Relaxed structures: La2Rh2PdSi3

In La2Rh2PdSi3, every Si atom was replaced by Ga, Ge or Sn. Each began in the structure of La2Rh2PdSi3, and the atoms and the lattice relaxed within its symmetry.

La2Rh2PdSi3 (Amm2), relaxed in PBEsol (GPAW):
{"group": "Amm2", "cell": {"a": 4.145, "b": 4.142, "c": 17.445}, "sites": [["La", "2a", 0, 0, 0.0008], ["La", "2b", 0.5, 0, 0.794], ["Pd", "2a", 0, 0, 0.3591], ["Rh", "2a", 0, 0, 0.6462], ["Rh", "2b", 0.5, 0, 0.1463], ["Si", "2a", 0, 0, 0.2177], ["Si", "2b", 0.5, 0, 0.4352], ["Si", "2b", 0.5, 0, 0.5748]]}

La2Rh2PdGa3 (Amm2), relaxed in PBEsol (GPAW):
{"group": "Amm2", "cell": {"a": 4.405, "b": 4.146, "c": 17.576}, "sites": [["Ga", "2a", 0, 0, 0.219], ["Ga", "2b", 0.5, 0, 0.4288], ["Ga", "2b", 0.5, 0, 0.5767], ["La", "2a", 0, 0, 0.0071], ["La", "2b", 0.5, 0, 0.7859], ["Pd", "2a", 0, 0, 0.3627], ["Rh", "2a", 0, 0, 0.644], ["Rh", "2b", 0.5, 0, 0.15]]}

La2Rh2PdGe3 (Amm2), relaxed in PBEsol (GPAW):
{"group": "Amm2", "cell": {"a": 4.229, "b": 4.162, "c": 17.871}, "sites": [["Ge", "2a", 0, 0, 0.7797], ["Ge", "2b", 0.5, 0, 0.4258], ["Ge", "2b", 0.5, 0, 0.568], ["La", "2a", 0, 0, 0.9983], ["La", "2b", 0.5, 0, 0.2069], ["Pd", "2a", 0, 0, 0.6404], ["Rh", "2a", 0, 0, 0.3541], ["Rh", "2b", 0.5, 0, 0.8527]]}

La2Rh2PdSn3 (Amm2), relaxed in PBEsol (GPAW):
{"group": "Amm2", "cell": {"a": 4.536, "b": 4.245, "c": 19.013}, "sites": [["La", "2a", 0, 0, 0.9949], ["La", "2b", 0.5, 0, 0.2119], ["Pd", "2a", 0, 0, 0.6396], ["Rh", "2a", 0, 0, 0.356], ["Rh", "2b", 0.5, 0, 0.8476], ["Sn", "2a", 0, 0, 0.7769], ["Sn", "2b", 0.5, 0, 0.4251], ["Sn", "2b", 0.5, 0, 0.5739]]}

La2Rh2PdGe3 (Amm2), held on the lattice of La2Rh2PdSi3, relaxed in r2SCAN (VASP):
{"group": "Amm2", "cell": {"a": 4.176, "b": 4.177, "c": 17.53}, "sites": [["Ge", "2a", 0, 0, 0.7799], ["Ge", "2b", 0.5, 0, 0.4261], ["Ge", "2b", 0.5, 0, 0.5672], ["La", "2a", 0, 0, 0.9989], ["La", "2b", 0.5, 0, 0.2064], ["Pd", "2a", 0, 0, 0.6403], ["Rh", "2a", 0, 0, 0.3535], ["Rh", "2b", 0.5, 0, 0.8535]]}

La2Rh2PdGe3 (Amm2), held on the lattice of La2Rh2PdSi3, relaxed in PBEsol (GPAW):
{"group": "Amm2", "cell": {"a": 4.145, "b": 4.142, "c": 17.446}, "sites": [["Ge", "2a", 0, 0, 0.2209], ["Ge", "2b", 0.5, 0, 0.4323], ["Ge", "2b", 0.5, 0, 0.5732], ["La", "2a", 0, 0, 0.0012], ["La", "2b", 0.5, 0, 0.7934], ["Pd", "2a", 0, 0, 0.36], ["Rh", "2a", 0, 0, 0.6465], ["Rh", "2b", 0.5, 0, 0.1466]]}
